Relaxed structures: Pnma SnS(100) on F-43m AlAs(110)

4 cells of SnS(100) on 3 of AlAs(110), with [010] along [1-10]; the film is strained by +1.1% and −4.0% in the plane and +1.3% along its normal. The learned potential PET-MAD placed the film on the substrate, for up to three pairs of terminations. DFT then relaxed up to 6 Å on each side of the interface, with the rest of the substrate held and the rest of the film rigid, and the same atoms of each slab alone.

The interface (27 Al, 27 As, 32 S and 32 Sn atoms), relaxed in r2SCAN+rVV10:
118
Lattice="4.0073 0 0 0 17.0016 0 0 0 53.76" pbc="T T F"
As 2 4.08 7.277
As 2 9.747 7.277
As 2 15.415 7.277
Al 4.004 5.238 7.956
Al 4.004 10.905 7.956
Al 4.004 16.573 7.956
Al 2.004 2.849 9.399
Al 2.004 8.516 9.399
Al 2.004 14.183 9.399
As 4.007 1.425 9.512
As 4.007 7.093 9.512
As 4.007 12.76 9.512
As 2.005 4.222 11.476
Al 0.002 5.652 11.515
As 2.005 9.889 11.476
Al 0.002 11.32 11.515
As 2.005 15.556 11.476
Al 0.002 16.987 11.515
As 0 1.417 13.498
Al 2.004 2.834 13.498
As 0 7.084 13.498
Al 2.004 8.501 13.498
As 0 12.751 13.498
Al 2.004 14.168 13.498
Al 0 0 15.502
As 2.004 4.25 15.502
Al 0 5.667 15.502
As 2.004 9.918 15.502
Al 0 11.334 15.502
As 2.004 15.585 15.502
As 0 1.417 17.505
Al 2.004 2.834 17.505
As 0 7.084 17.505
Al 2.004 8.501 17.505
As 0 12.751 17.505
Al 2.004 14.168 17.505
As 2 4.281 19.47
Al 4.003 5.685 19.533
As 2 9.899 19.532
Al 4.004 11.331 19.495
As 2.001 15.549 19.524
Al 4.005 16.967 19.481
As 4.001 1.419 21.422
Al 1.997 2.802 21.409
Al 1.997 8.465 21.548
As 4.002 12.79 21.509
As 4 7.053 21.598
Al 1.998 14.212 21.603
Al 3.999 10.945 23.036
Al 3.999 0.023 23.414
As 1.992 4.175 23.39
Al 3.995 5.539 23.581
As 1.996 15.604 23.597
As 1.996 9.765 23.653
S 3.997 1.303 25.338
Sn 1.994 3.019 25.832
S 3.99 6.102 25.789
Sn 1.985 7.892 26.242
Sn 1.986 15.954 26.427
Sn 1.981 11.884 26.567
S 3.985 10.129 26.921
S 3.988 14.244 26.897
S 1.978 7.767 29.029
S 1.979 12.212 29.171
S 1.968 3.597 29.342
Sn 3.982 9.462 29.448
S 1.972 16.468 29.356
Sn 3.983 13.919 29.482
Sn 3.971 5.129 29.879
Sn 3.975 0.982 29.983
Sn 1.974 2.208 32.222
Sn 1.974 6.458 32.222
Sn 1.974 10.708 32.222
Sn 1.974 14.959 32.222
S 3.974 3.915 32.576
S 3.974 8.165 32.576
S 3.974 12.415 32.576
S 3.974 16.666 32.576
S 1.97 1.79 34.82
S 1.97 6.041 34.82
S 1.97 10.291 34.82
S 1.97 14.541 34.82
Sn 3.973 0.082 35.173
Sn 3.973 4.332 35.173
Sn 3.973 8.583 35.173
Sn 3.973 12.833 35.173
Sn 1.966 3.375 37.876
Sn 1.966 7.625 37.876
Sn 1.966 11.876 37.876
Sn 1.966 16.126 37.876
S 3.974 1.67 38.237
S 3.974 5.92 38.237
S 3.974 10.171 38.237
S 3.974 14.421 38.237
S 1.97 3.794 40.47
S 1.97 8.045 40.47
S 1.97 12.295 40.47
S 1.97 16.545 40.47
Sn 3.973 1.25 40.832
Sn 3.973 5.5 40.832
Sn 3.973 9.751 40.832
Sn 3.973 14.001 40.832
Sn 1.967 2.114 43.586
Sn 1.967 6.364 43.586
Sn 1.967 10.614 43.586
Sn 1.967 14.865 43.586
S 3.97 3.845 43.928
S 3.97 8.096 43.928
S 3.97 12.346 43.928
S 3.97 16.597 43.928
S 1.97 1.712 46.143
S 1.97 5.962 46.143
S 1.97 10.213 46.143
S 1.97 14.463 46.143
Sn 3.973 4.208 46.498
Sn 3.973 8.459 46.498
Sn 3.973 12.709 46.498
Sn 3.973 16.959 46.498

The strained slab of Pnma SnS(100) alone (32 S and 32 Sn atoms), relaxed in r2SCAN+rVV10:
64
Lattice="4.0073 0 0 0 17.0016 0 0 0 33.6" pbc="T T F"
Sn 1.963 3.47 6.837
Sn 1.963 7.72 6.838
Sn 1.962 11.97 6.837
Sn 1.963 16.221 6.838
S 3.967 1.724 7.207
S 3.967 5.974 7.208
S 3.966 10.224 7.208
S 3.967 14.475 7.208
S 1.964 3.842 9.398
S 1.963 8.092 9.399
S 1.963 12.343 9.397
S 1.964 16.593 9.398
Sn 3.968 1.331 9.771
Sn 3.968 5.581 9.772
Sn 3.968 9.831 9.772
Sn 3.968 14.082 9.772
Sn 1.971 2.198 12.499
Sn 1.971 6.449 12.499
Sn 1.971 10.699 12.499
Sn 1.971 14.95 12.499
S 3.971 3.905 12.853
S 3.971 8.156 12.853
S 3.971 12.406 12.853
S 3.971 16.656 12.853
S 1.966 1.781 15.096
S 1.966 6.031 15.096
S 1.966 10.282 15.096
S 1.966 14.532 15.096
Sn 3.97 0.072 15.45
Sn 3.97 4.323 15.45
Sn 3.97 8.573 15.45
Sn 3.97 12.824 15.45
Sn 1.962 3.365 18.153
Sn 1.962 7.616 18.153
Sn 1.962 11.866 18.153
Sn 1.962 16.117 18.153
S 3.971 1.661 18.514
S 3.971 5.911 18.514
S 3.971 10.161 18.514
S 3.971 14.412 18.514
S 1.967 3.785 20.747
S 1.967 8.035 20.747
S 1.967 12.286 20.747
S 1.967 16.536 20.747
Sn 3.969 1.24 21.109
Sn 3.969 5.491 21.109
Sn 3.969 9.741 21.109
Sn 3.969 13.992 21.109
Sn 1.964 2.104 23.863
Sn 1.964 6.355 23.863
Sn 1.964 10.605 23.863
Sn 1.964 14.855 23.863
S 3.967 3.836 24.205
S 3.967 8.086 24.205
S 3.967 12.337 24.205
S 3.967 16.587 24.205
S 1.966 1.702 26.419
S 1.966 5.953 26.419
S 1.966 10.203 26.419
S 1.966 14.454 26.419
Sn 3.97 4.199 26.774
Sn 3.97 8.449 26.774
Sn 3.97 12.7 26.774
Sn 3.97 16.95 26.774
